Relaxed structures from a DFT study of Ni on W's site in free-standing monolayer 2H-WSe2

They can include metastable forms and reference structures, such as a clean host or a free molecule. Learned potentials proposed many of the starting structures, and made any amorphous part.

A slab (NiSe72W35, charge +2), relaxed in r2SCAN+rVV10:
108
Lattice="19.7951 0 0 -9.8975 17.143 0 0 0 19" pbc="T T F"
Se 0 2.171 7.664
Se -1.681 4.882 7.805
Se 1.681 4.881 7.805
Se 3.292 1.861 7.87
Se 6.6 1.893 7.904
Se 9.898 1.899 7.903
Se 13.196 1.893 7.904
Se 16.502 1.861 7.869
Se 4.961 4.765 7.883
Se 8.251 4.757 7.908
Se 11.544 4.757 7.908
Se 14.835 4.766 7.883
Se 6.608 7.624 7.914
Se 9.898 7.617 7.924
Se 13.187 7.624 7.914
Se -3.315 7.654 7.897
Se 0 7.678 7.878
Se 3.315 7.653 7.898
Se -4.958 10.483 7.933
Se -1.655 10.501 7.915
Se 1.655 10.501 7.915
Se 4.959 10.483 7.933
Se -3.306 13.334 7.943
Se 0 13.341 7.923
Se 3.306 13.333 7.942
Se -4.946 16.152 7.924
Se -1.654 16.189 7.926
Se 1.654 16.189 7.926
Se 4.946 16.152 7.924
Se 8.256 10.475 7.952
Se 11.54 10.475 7.952
Se -6.605 13.324 7.961
Se 6.606 13.324 7.96
Se 9.898 13.336 8.01
Se -8.326 16.225 8.128
Se 8.327 16.224 8.127
W -1.637 2.959 9.405
W 1.639 2.959 9.408
W 4.933 2.856 9.546
W 14.863 2.856 9.545
W -3.307 5.728 9.542
W 0 5.742 9.502
W 3.307 5.728 9.542
W 6.583 0 9.59
W 9.898 0.01 9.583
W 13.213 0 9.589
W 8.248 2.848 9.573
W 11.547 2.848 9.573
W 6.594 5.711 9.569
W 9.898 5.706 9.579
W 13.202 5.711 9.569
W -1.652 8.588 9.566
W 1.653 8.588 9.566
W 4.957 8.568 9.585
W 8.248 8.557 9.6
W 11.547 8.557 9.6
W 14.838 8.569 9.585
W -3.3 11.424 9.6
W 0 11.436 9.589
W 3.301 11.424 9.6
W 6.597 11.412 9.622
W 9.898 11.406 9.64
W 13.198 11.413 9.622
W -4.953 14.277 9.623
W -1.644 14.287 9.597
W 1.645 14.287 9.597
W 4.953 14.277 9.623
W -6.528 17.117 9.624
W 6.529 17.117 9.623
W -8.204 14.229 9.685
W 8.205 14.228 9.684
Ni 9.898 16.622 9.848
Se 0.001 1.778 10.921
Se 3.225 1.935 11.178
Se 6.578 1.919 11.235
Se 9.898 1.91 11.249
Se 13.218 1.919 11.234
Se 16.571 1.934 11.175
Se -1.628 4.763 11.171
Se 1.628 4.764 11.172
Se 4.934 4.755 11.221
Se 8.242 4.753 11.239
Se 11.553 4.753 11.239
Se 14.861 4.755 11.22
Se -3.292 7.612 11.232
Se 0 7.612 11.213
Se 3.292 7.612 11.232
Se 6.593 7.598 11.255
Se 9.898 7.594 11.262
Se 13.203 7.598 11.255
Se 8.239 10.439 11.288
Se 11.556 10.439 11.288
Se -4.936 10.452 11.271
Se -1.643 10.47 11.255
Se 1.644 10.47 11.255
Se 4.936 10.452 11.271
Se -6.552 13.279 11.325
Se -3.281 13.324 11.272
Se 0 13.334 11.265
Se 3.282 13.325 11.271
Se 6.552 13.28 11.324
Se 9.897 13.285 11.336
Se -8.179 16.132 11.33
Se 8.179 16.131 11.329
Se -4.91 16.179 11.303
Se -1.646 16.202 11.253
Se 1.647 16.202 11.253
Se 4.911 16.179 11.302

A slab (NiSe72W35, charge +2, net moment 2 μB), relaxed in r2SCAN+rVV10:
108
Lattice="19.7951 0 0 -9.8975 17.143 0 0 0 19" pbc="T T F"
Se 9.895 1.908 7.836
Se 13.201 1.912 7.832
Se 16.531 1.905 7.839
Se -1.637 4.81 7.839
Se 1.658 4.8 7.849
Se 8.25 4.759 7.846
Se 11.551 4.761 7.844
Se 14.853 4.762 7.844
Se 3.302 7.625 7.848
Se 6.6 7.608 7.839
Se 9.902 7.608 7.839
Se 13.201 7.613 7.84
Se -4.951 10.476 7.847
Se -1.654 10.482 7.846
Se 1.643 10.477 7.84
Se 4.942 10.462 7.83
Se 8.246 10.451 7.83
Se 11.558 10.458 7.841
Se -6.583 13.331 7.832
Se -0.01 13.335 7.837
Se 3.283 13.323 7.83
Se 6.559 13.289 7.779
Se 9.912 13.293 7.814
Se 8.177 16.118 7.805
Se -4.953 16.19 7.845
Se -1.658 16.196 7.848
Se 1.639 16.195 7.836
Se 4.905 16.166 7.777
Se 3.285 1.907 7.885
Se 6.594 1.91 7.855
Se 4.952 4.762 7.854
Se -3.301 7.624 7.853
Se 0.001 7.635 7.855
Se -3.305 13.338 7.855
Se 0.003 1.918 7.97
Se -8.339 16.219 7.991
W 8.216 14.183 9.446
W 6.59 0.004 9.521
W 9.895 0.011 9.507
W 13.209 0 9.49
W 11.549 2.849 9.505
W 14.86 2.85 9.503
W 4.953 2.865 9.53
W 8.255 2.856 9.514
W -1.667 2.954 9.534
W -3.296 5.712 9.519
W 0.007 5.734 9.53
W 3.31 5.727 9.524
W 6.602 5.714 9.515
W 9.901 5.711 9.51
W 13.205 5.713 9.511
W -1.652 8.584 9.518
W 1.654 8.583 9.516
W 4.957 8.571 9.509
W 8.249 8.559 9.505
W 11.552 8.558 9.509
W 14.838 8.571 9.514
W -6.601 11.431 9.514
W -3.303 11.427 9.516
W -0.003 11.436 9.51
W 3.3 11.423 9.5
W 6.593 11.42 9.491
W 9.895 11.406 9.498
W 11.557 14.197 9.52
W -4.959 14.295 9.523
W -1.648 14.29 9.513
W 1.642 14.286 9.499
W 4.954 14.286 9.477
W -6.553 17.127 9.546
W 6.518 17.106 9.454
Ni 0.32 0.281 9.632
W 1.671 2.95 9.556
Se 8.357 16.236 10.93
Se -8.26 16.186 11.144
Se 3.31 1.914 11.206
Se 6.609 1.909 11.188
Se 9.905 1.905 11.181
Se 13.205 1.899 11.166
Se 16.518 1.867 11.156
Se 0.015 2.002 11.19
Se -1.649 4.818 11.219
Se 1.668 4.832 11.223
Se 4.962 4.773 11.192
Se 8.256 4.761 11.18
Se 11.551 4.756 11.173
Se 14.846 4.75 11.178
Se -3.305 7.627 11.181
Se 0.002 7.649 11.189
Se 3.31 7.64 11.184
Se 6.604 7.619 11.18
Se 9.899 7.612 11.177
Se 13.196 7.612 11.183
Se -4.953 10.474 11.182
Se -1.65 10.487 11.184
Se 1.652 10.489 11.178
Se 4.952 10.479 11.17
Se 8.241 10.463 11.165
Se 11.544 10.462 11.174
Se -6.587 13.321 11.208
Se -3.297 13.334 11.18
Se 0.003 13.339 11.178
Se 3.302 13.335 11.154
Se 6.587 13.329 11.163
Se 9.872 13.308 11.163
Se -4.925 16.181 11.214
Se -1.643 16.195 11.179
Se 1.657 16.194 11.162
Se 4.943 16.168 11.168

A slab (NiSe72W35, charge +2, net moment 2 μB), relaxed in r2SCAN+rVV10:
108
Lattice="19.7951 0 0 -9.8975 17.143 0 0 0 19" pbc="T T F"
Se 3.281 1.894 7.845
Se 6.598 1.908 7.833
Se 9.897 1.908 7.828
Se 13.197 1.908 7.831
Se 16.516 1.896 7.842
Se -1.653 4.796 7.821
Se 1.653 4.795 7.822
Se 4.951 4.76 7.834
Se 8.248 4.762 7.834
Se 11.546 4.762 7.833
Se 14.844 4.76 7.832
Se -3.304 7.622 7.834
Se 0 7.629 7.835
Se 3.303 7.622 7.835
Se 6.601 7.616 7.83
Se 9.897 7.617 7.833
Se 13.193 7.617 7.829
Se -4.948 10.47 7.833
Se -1.649 10.476 7.831
Se 1.649 10.476 7.831
Se 4.948 10.469 7.833
Se 8.25 10.473 7.831
Se 11.544 10.473 7.831
Se -6.568 13.311 7.818
Se -3.29 13.328 7.833
Se 0.001 13.332 7.83
Se 3.291 13.328 7.832
Se 6.57 13.311 7.816
Se 9.898 13.351 7.836
Se -4.916 16.176 7.819
Se -1.643 16.192 7.833
Se 1.644 16.192 7.832
Se 4.918 16.177 7.816
Se 0 1.922 7.885
Se -8.222 16.173 7.87
Se 8.225 16.176 7.867
Ni -0.001 -0.001 9.503
W 6.604 0.003 9.5
W 9.898 0.008 9.499
W 13.194 0.003 9.498
W -1.653 2.922 9.504
W 1.653 2.922 9.504
W 4.944 2.854 9.502
W 8.25 2.855 9.5
W 11.546 2.855 9.499
W 14.852 2.854 9.499
W 0 5.722 9.503
W 3.304 5.715 9.502
W 6.597 5.716 9.501
W 9.897 5.714 9.5
W 13.198 5.716 9.5
W 16.491 5.716 9.501
W -1.652 8.576 9.501
W 1.652 8.576 9.501
W 4.956 8.567 9.501
W 8.246 8.57 9.5
W 11.548 8.57 9.5
W 14.839 8.567 9.5
W -3.296 11.424 9.5
W 0 11.428 9.5
W 3.297 11.424 9.5
W 6.6 11.423 9.499
W 9.897 11.433 9.498
W 13.195 11.423 9.5
W -8.194 14.25 9.495
W -4.941 14.281 9.499
W -1.643 14.285 9.5
W 1.645 14.285 9.499
W 4.942 14.282 9.497
W 8.196 14.251 9.494
W -6.541 17.112 9.502
W 6.541 17.116 9.498
Se -0.001 1.934 11.134
Se -8.229 16.18 11.12
Se 8.232 16.183 11.115
Se 3.282 1.894 11.161
Se 6.599 1.907 11.169
Se 9.898 1.908 11.17
Se 13.197 1.907 11.166
Se 16.513 1.894 11.159
Se -1.654 4.798 11.184
Se 1.653 4.797 11.184
Se 4.952 4.76 11.17
Se 8.249 4.761 11.167
Se 11.546 4.761 11.166
Se 14.843 4.76 11.168
Se -3.304 7.623 11.167
Se 0 7.63 11.168
Se 3.304 7.623 11.168
Se 6.602 7.617 11.171
Se 9.897 7.617 11.167
Se 13.193 7.617 11.171
Se -4.948 10.47 11.166
Se -1.649 10.477 11.169
Se 1.65 10.477 11.169
Se 4.949 10.471 11.166
Se 8.251 10.475 11.167
Se 11.543 10.475 11.167
Se -6.571 13.313 11.179
Se -3.29 13.328 11.166
Se 0.001 13.333 11.169
Se 3.292 13.329 11.165
Se 6.573 13.314 11.177
Se 9.897 13.354 11.155
Se -4.915 16.175 11.182
Se -1.642 16.192 11.166
Se 1.645 16.193 11.165
Se 4.918 16.177 11.179

A slab (NiSe72W35), relaxed in r2SCAN+rVV10:
108
Lattice="19.7951 0 0 -9.8975 17.143 0 0 0 19" pbc="T T F"
Se 8.084 16.096 7.673
Se 6.547 13.277 7.816
Se 4.875 16.174 7.816
Se 6.584 1.907 7.946
Se 9.885 1.907 7.907
Se 13.183 1.91 7.876
Se 16.51 1.939 7.859
Se 4.943 4.749 7.946
Se -1.623 4.784 7.913
Se 1.653 4.759 7.949
Se 8.242 4.759 7.918
Se 11.546 4.766 7.898
Se 14.853 4.775 7.897
Se -3.294 7.622 7.91
Se 0.004 7.615 7.931
Se 3.296 7.609 7.923
Se 6.594 7.607 7.908
Se 9.9 7.616 7.898
Se 13.201 7.621 7.898
Se -4.944 10.479 7.91
Se -1.653 10.474 7.912
Se 1.637 10.465 7.904
Se 4.932 10.455 7.886
Se 8.245 10.461 7.876
Se 11.562 10.475 7.897
Se -6.566 13.345 7.913
Se -3.301 13.338 7.931
Se -0.016 13.328 7.904
Se 3.264 13.313 7.868
Se 9.934 13.328 7.859
Se -4.95 16.195 7.948
Se -1.66 16.193 7.923
Se 1.622 16.187 7.886
Se 3.277 1.893 8.016
Se -0.005 1.808 8.135
Se -8.337 16.235 8.136
W 8.213 14.262 9.419
W 6.561 17.124 9.419
W 14.842 2.85 9.538
W 6.587 11.417 9.534
W 9.89 11.428 9.538
W 4.934 14.277 9.497
W 3.284 17.139 9.533
W 6.61 -0.001 9.609
W 9.9 0.001 9.572
W 4.958 2.863 9.633
W 8.253 2.859 9.589
W 11.548 2.857 9.559
W 18.09 2.927 9.606
W -3.291 5.718 9.576
W 0.009 5.721 9.611
W 3.304 5.726 9.61
W 6.602 5.718 9.589
W 9.901 5.716 9.569
W 13.199 5.717 9.562
W -1.653 8.577 9.583
W 1.653 8.578 9.586
W 4.951 8.573 9.573
W 8.249 8.572 9.559
W 11.551 8.572 9.562
W 14.845 8.57 9.571
W -6.591 11.434 9.576
W -3.296 11.423 9.583
W -0.003 11.427 9.574
W 3.293 11.425 9.554
W 11.579 14.203 9.606
W -4.939 14.29 9.611
W -1.643 14.286 9.586
W 1.644 14.283 9.553
W 1.654 2.935 9.679
W -6.529 17.108 9.678
Ni 0.529 0.307 9.841
Se 8.432 16.296 10.901
Se 16.481 1.846 11.182
Se 9.916 1.905 11.239
Se 13.202 1.894 11.21
Se 14.843 4.746 11.221
Se 8.262 4.77 11.247
Se 11.554 4.76 11.228
Se -3.308 7.622 11.241
Se 6.608 7.634 11.239
Se 9.9 7.625 11.228
Se 13.193 7.617 11.232
Se -4.951 10.467 11.241
Se -1.646 10.478 11.248
Se 1.656 10.49 11.239
Se 4.953 10.492 11.221
Se 8.241 10.486 11.21
Se 11.532 10.481 11.221
Se 0.015 13.333 11.238
Se 3.313 13.342 11.201
Se 9.839 13.349 11.183
Se 6.607 13.364 11.157
Se 1.666 16.186 11.221
Se 4.979 16.183 11.156
Se 3.323 1.918 11.319
Se 6.626 1.908 11.275
Se -0.002 2.009 11.327
Se -1.663 4.799 11.285
Se 1.665 4.835 11.316
Se 4.966 4.784 11.275
Se -0.002 7.643 11.256
Se 3.311 7.646 11.256
Se -6.573 13.304 11.285
Se -3.28 13.32 11.256
Se -8.159 16.137 11.326
Se -4.878 16.167 11.316
Se -1.621 16.187 11.256

A slab (NiSe72W35, net moment 2 μB), relaxed in r2SCAN+rVV10:
108
Lattice="19.7951 0 0 -9.8975 17.143 0 0 0 19" pbc="T T F"
Se -8.082 16.094 7.673
Se -6.545 13.277 7.816
Se -4.874 16.174 7.816
Se 3.283 1.938 7.867
Se 6.611 1.91 7.882
Se 9.911 1.907 7.91
Se 13.213 1.905 7.948
Se 14.854 4.748 7.948
Se 1.625 4.788 7.913
Se 4.943 4.777 7.9
Se 8.251 4.765 7.902
Se 11.555 4.758 7.92
Se -3.294 7.608 7.927
Se -0.003 7.615 7.935
Se 3.295 7.623 7.914
Se 6.595 7.621 7.901
Se 9.896 7.615 7.902
Se 13.202 7.607 7.91
Se -4.932 10.454 7.89
Se -1.637 10.466 7.908
Se 1.653 10.475 7.916
Se 4.943 10.478 7.914
Se 8.233 10.474 7.899
Se 11.55 10.463 7.881
Se -3.265 13.314 7.874
Se 0.016 13.328 7.908
Se 3.302 13.338 7.935
Se 6.564 13.342 7.912
Se 9.861 13.331 7.866
Se -1.622 16.188 7.89
Se 1.662 16.193 7.926
Se 16.52 1.891 8.016
Se -1.649 4.755 7.953
Se 4.955 16.194 7.952
Se 0.014 1.8 8.139
Se 8.347 16.233 8.139
W -8.205 14.256 9.421
W -6.551 17.122 9.423
W 4.953 2.854 9.543
W -6.586 11.421 9.538
W 9.903 11.427 9.542
W -4.937 14.28 9.5
W -3.286 17.137 9.538
W 9.897 0.001 9.576
W 1.699 2.939 9.612
W 8.249 2.857 9.562
W 11.544 2.858 9.591
W 14.84 2.861 9.634
W -3.301 5.723 9.612
W -0.005 5.72 9.615
W 3.292 5.719 9.58
W 6.597 5.717 9.566
W 9.896 5.716 9.572
W 13.195 5.717 9.592
W -4.95 8.572 9.576
W -1.652 8.578 9.589
W 1.654 8.577 9.587
W 4.951 8.571 9.574
W 8.245 8.572 9.565
W 11.548 8.571 9.562
W -3.293 11.424 9.558
W 0.002 11.428 9.578
W 3.297 11.423 9.586
W 6.591 11.433 9.579
W 8.202 14.202 9.611
W -1.642 14.283 9.558
W 1.643 14.286 9.589
W 4.942 14.288 9.614
W 3.291 17.141 9.612
W -1.653 2.929 9.681
W 6.535 17.111 9.681
Ni 19.289 0.293 9.849
Se -8.426 16.294 10.915
Se 3.315 1.844 11.182
Se 6.593 1.894 11.212
Se 9.882 1.905 11.242
Se 4.953 4.748 11.225
Se 8.243 4.76 11.231
Se 11.535 4.769 11.249
Se 3.309 7.624 11.245
Se 6.603 7.617 11.235
Se 9.897 7.625 11.23
Se 13.188 7.633 11.242
Se -4.953 10.491 11.225
Se -1.656 10.49 11.243
Se 4.95 10.467 11.245
Se 8.263 10.48 11.225
Se 11.554 10.486 11.212
Se -3.314 13.343 11.204
Se -0.015 13.333 11.243
Se -6.606 13.364 11.163
Se 9.959 13.351 11.181
Se -4.979 16.182 11.164
Se -1.664 16.187 11.225
Se 13.172 1.908 11.277
Se 16.474 1.918 11.323
Se 0.008 2.002 11.327
Se -1.661 4.831 11.317
Se 1.666 4.805 11.294
Se 14.832 4.783 11.277
Se -3.309 7.644 11.259
Se 0.002 7.643 11.26
Se 1.646 10.479 11.252
Se 3.281 13.321 11.259
Se 6.569 13.299 11.294
Se 8.169 16.136 11.326
Se 1.623 16.187 11.259
Se 4.883 16.167 11.317

A slab (NiSe72W35, net moment 2 μB), relaxed in r2SCAN+rVV10:
108
Lattice="19.7951 0 0 -9.8975 17.143 0 0 0 19" pbc="T T F"
Se -8.082 16.095 7.673
Se -6.546 13.278 7.816
Se -4.874 16.174 7.816
Se 3.284 1.938 7.866
Se 6.612 1.91 7.881
Se 9.912 1.906 7.909
Se 13.214 1.905 7.948
Se 14.855 4.748 7.948
Se 1.625 4.788 7.912
Se 4.943 4.776 7.899
Se 8.251 4.765 7.901
Se 11.555 4.758 7.92
Se -3.294 7.608 7.926
Se -0.002 7.615 7.934
Se 3.295 7.623 7.913
Se 6.596 7.621 7.9
Se 9.897 7.615 7.901
Se 13.203 7.607 7.91
Se -4.932 10.454 7.89
Se -1.637 10.465 7.907
Se 1.653 10.475 7.915
Se 4.944 10.478 7.913
Se 8.233 10.474 7.899
Se 11.55 10.463 7.881
Se -3.265 13.314 7.873
Se 0.016 13.328 7.907
Se 3.302 13.338 7.934
Se 6.564 13.342 7.912
Se 9.861 13.331 7.866
Se -1.622 16.188 7.89
Se 1.662 16.193 7.926
Se 16.521 1.891 8.016
Se -1.648 4.754 7.953
Se 4.957 16.194 7.953
Se 0.014 1.799 8.139
Se 8.348 16.232 8.139
W -8.206 14.257 9.421
W -6.552 17.122 9.422
W 4.954 2.854 9.542
W -6.586 11.421 9.537
W 9.903 11.427 9.542
W -4.937 14.28 9.5
W -3.286 17.137 9.537
W 9.897 0.001 9.575
W 1.7 2.939 9.611
W 8.249 2.857 9.561
W 11.544 2.858 9.591
W 14.841 2.861 9.634
W -3.301 5.723 9.612
W -0.004 5.72 9.614
W 3.292 5.719 9.579
W 6.598 5.717 9.565
W 9.896 5.716 9.571
W 13.195 5.717 9.591
W -4.949 8.572 9.575
W -1.652 8.578 9.589
W 1.654 8.577 9.585
W 4.952 8.57 9.573
W 8.246 8.572 9.565
W 11.549 8.571 9.561
W -3.293 11.424 9.557
W 0.003 11.428 9.577
W 3.297 11.423 9.586
W 6.591 11.433 9.579
W 8.203 14.202 9.611
W -1.642 14.283 9.557
W 1.643 14.285 9.589
W 4.942 14.287 9.614
W 3.291 17.141 9.612
W -1.653 2.928 9.682
W 6.536 17.111 9.682
Ni 19.288 0.293 9.849
Se -8.426 16.294 10.915
Se 3.315 1.843 11.181
Se 6.594 1.895 11.212
Se 9.882 1.905 11.242
Se 4.953 4.748 11.224
Se 8.243 4.76 11.23
Se 11.535 4.769 11.249
Se 3.309 7.623 11.244
Se 6.604 7.617 11.234
Se 9.897 7.625 11.23
Se 13.189 7.633 11.242
Se -4.952 10.491 11.224
Se -1.656 10.49 11.242
Se 4.95 10.466 11.244
Se 8.263 10.48 11.224
Se 11.554 10.486 11.212
Se -3.314 13.342 11.203
Se -0.014 13.333 11.242
Se -6.606 13.365 11.163
Se 9.959 13.351 11.181
Se -4.979 16.182 11.163
Se -1.664 16.187 11.224
Se 13.172 1.907 11.277
Se 16.474 1.918 11.323
Se 0.009 2.003 11.327
Se -1.661 4.831 11.317
Se 1.666 4.805 11.294
Se 14.832 4.782 11.277
Se -3.309 7.644 11.258
Se 0.003 7.643 11.259
Se 1.646 10.479 11.251
Se 3.281 13.32 11.259
Se 6.57 13.298 11.294
Se 8.168 16.135 11.327
Se 1.624 16.187 11.258
Se 4.884 16.167 11.317

A slab (NiSe72W35), relaxed in r2SCAN+rVV10:
108
Lattice="19.7951 0 0 -9.8975 17.143 0 0 0 19" pbc="T T F"
Se 3.325 1.92 7.691
Se 6.628 1.91 7.734
Se 0.009 2.042 7.667
Se -1.661 4.797 7.731
Se 4.969 4.787 7.733
Se 1.671 4.851 7.689
Se -6.587 13.313 7.734
Se -8.152 16.14 7.679
Se -4.873 16.168 7.691
Se 16.491 1.842 7.827
Se 9.918 1.905 7.771
Se 13.205 1.892 7.799
Se 14.845 4.739 7.79
Se 8.264 4.771 7.762
Se 11.556 4.759 7.781
Se -3.308 7.622 7.768
Se -0.003 7.648 7.751
Se 6.609 7.635 7.771
Se 9.9 7.625 7.781
Se 13.194 7.616 7.776
Se 3.313 7.652 7.753
Se -4.954 10.47 7.767
Se -1.648 10.48 7.761
Se 1.656 10.493 7.772
Se 4.953 10.494 7.789
Se 8.24 10.484 7.801
Se 11.528 10.482 7.791
Se -3.283 13.321 7.753
Se 0.015 13.334 7.772
Se 3.314 13.342 7.807
Se 9.838 13.342 7.819
Se -1.62 16.188 7.754
Se 1.668 16.185 7.79
Se 6.61 13.362 7.863
Se 4.984 16.185 7.863
Se 8.444 16.295 8.133
Ni 0.557 0.343 9.167
W 1.654 2.955 9.326
W -6.523 17.1 9.329
W 6.611 0.001 9.4
W 9.901 0 9.437
W 4.962 2.866 9.375
W 8.255 2.859 9.42
W 18.088 2.917 9.405
W -3.291 5.717 9.433
W 0.014 5.729 9.397
W 3.309 5.732 9.399
W 6.604 5.718 9.42
W 9.903 5.716 9.44
W 13.201 5.716 9.446
W -1.654 8.579 9.426
W 1.653 8.58 9.424
W 4.951 8.576 9.438
W 11.551 8.57 9.447
W 14.843 8.571 9.437
W -6.594 11.435 9.434
W -3.299 11.424 9.426
W -0.004 11.429 9.435
W 11.547 14.199 9.41
W -4.938 14.295 9.398
W -1.644 14.286 9.424
W 13.181 -0.001 9.479
W 14.846 2.84 9.474
W 11.552 2.857 9.451
W 8.251 8.571 9.452
W 3.294 11.428 9.458
W 6.587 11.412 9.479
W 9.883 11.429 9.474
W 1.645 14.281 9.457
W 4.928 14.274 9.517
W 8.23 14.263 9.594
W 6.581 17.118 9.6
Se 0.008 1.833 10.871
Se -8.339 16.243 10.862
Se 3.277 1.894 10.986
Se 6.586 1.909 11.063
Se 9.887 1.907 11.102
Se 13.184 1.909 11.137
Se -1.622 4.786 11.089
Se 1.659 4.772 11.062
Se 4.946 4.751 11.064
Se 8.244 4.759 11.092
Se 11.548 4.766 11.111
Se 14.854 4.771 11.111
Se -3.295 7.622 11.098
Se 0.002 7.62 11.079
Se 3.297 7.614 11.087
Se 6.595 7.607 11.102
Se 9.902 7.614 11.112
Se 13.202 7.62 11.111
Se -4.947 10.48 11.099
Se -1.655 10.476 11.097
Se 1.636 10.467 11.105
Se 4.93 10.455 11.127
Se 8.243 10.457 11.137
Se 11.561 10.473 11.111
Se -6.574 13.349 11.089
Se -3.303 13.339 11.078
Se -0.017 13.329 11.106
Se 3.262 13.312 11.147
Se -4.946 16.197 11.064
Se -1.659 16.194 11.086
Se 1.622 16.186 11.125
Se 16.516 1.939 11.158
Se 6.55 13.272 11.192
Se 9.933 13.317 11.166
Se 4.871 16.176 11.193
Se 8.087 16.09 11.333

A slab (NiSe72W35, net moment 4 μB), relaxed in r2SCAN+rVV10:
108
Lattice="19.7951 0 0 -9.8975 17.143 0 0 0 19" pbc="T T F"
Se 6.583 1.899 7.836
Se 9.89 1.904 7.834
Se 13.19 1.907 7.836
Se 16.488 1.916 7.835
Se -1.66 4.807 7.819
Se 1.644 4.795 7.825
Se 4.937 4.751 7.836
Se 8.239 4.756 7.837
Se 11.54 4.761 7.835
Se 14.839 4.77 7.834
Se -3.302 7.631 7.832
Se 0.001 7.637 7.835
Se 3.301 7.626 7.836
Se 6.594 7.612 7.834
Se 9.893 7.613 7.836
Se 13.194 7.617 7.834
Se -4.939 10.467 7.832
Se -1.642 10.48 7.833
Se 1.656 10.483 7.833
Se 4.953 10.478 7.835
Se 8.246 10.469 7.836
Se 11.551 10.465 7.835
Se -6.563 13.3 7.818
Se -3.283 13.325 7.835
Se 0.009 13.335 7.833
Se 3.306 13.337 7.838
Se 6.598 13.334 7.822
Se 9.904 13.321 7.836
Se -4.922 16.169 7.825
Se -1.642 16.188 7.835
Se 1.654 16.193 7.834
Se 4.95 16.189 7.822
Se -0.03 1.946 7.868
Se 3.255 1.879 7.856
Se -8.224 16.14 7.864
Se 8.305 16.223 7.9
W 9.901 0.002 9.5
W 16.458 0.015 9.499
Ni 0.151 0.086 9.501
W 4.928 2.845 9.5
W 8.237 2.85 9.5
W 1.61 2.915 9.5
W 11.538 2.856 9.5
W 14.837 2.866 9.5
W 18.097 2.935 9.5
W -3.305 5.734 9.5
W -0.005 5.735 9.5
W 3.296 5.721 9.501
W 6.587 5.708 9.501
W 9.89 5.71 9.501
W 13.19 5.716 9.5
W -4.95 8.57 9.5
W -1.651 8.581 9.5
W 1.652 8.583 9.5
W 4.952 8.573 9.5
W 8.243 8.564 9.5
W 11.545 8.565 9.5
W -6.584 11.413 9.5
W -3.291 11.423 9.501
W 0.008 11.433 9.5
W 3.304 11.43 9.5
W 6.599 11.433 9.5
W 9.901 11.416 9.5
W -8.203 14.205 9.499
W 8.241 14.244 9.499
W -4.933 14.271 9.5
W -1.638 14.282 9.5
W 1.654 14.289 9.5
W 4.961 14.292 9.499
W -6.567 17.08 9.5
W -3.295 17.136 9.5
W 3.303 17.141 9.5
Se -0.031 1.95 11.135
Se 3.255 1.879 11.145
Se -8.225 16.143 11.132
Se 8.306 16.223 11.097
Se 6.583 1.899 11.165
Se 9.89 1.904 11.166
Se 13.19 1.906 11.164
Se 16.488 1.915 11.164
Se -1.66 4.807 11.182
Se 1.644 4.795 11.175
Se 4.937 4.751 11.165
Se 8.239 4.756 11.164
Se 11.54 4.76 11.165
Se 14.839 4.77 11.165
Se -3.302 7.631 11.168
Se 0.001 7.637 11.166
Se 3.301 7.627 11.165
Se 6.594 7.613 11.167
Se 9.893 7.613 11.165
Se 13.194 7.617 11.166
Se -4.939 10.467 11.169
Se -1.642 10.48 11.167
Se 1.656 10.483 11.168
Se 4.953 10.479 11.165
Se 8.246 10.469 11.164
Se 11.551 10.466 11.166
Se -6.563 13.301 11.182
Se -3.283 13.325 11.166
Se 0.01 13.335 11.168
Se 3.307 13.338 11.162
Se 6.598 13.335 11.176
Se 9.903 13.321 11.163
Se -4.922 16.169 11.175
Se -1.642 16.188 11.165
Se 1.654 16.193 11.165
Se 4.951 16.19 11.176
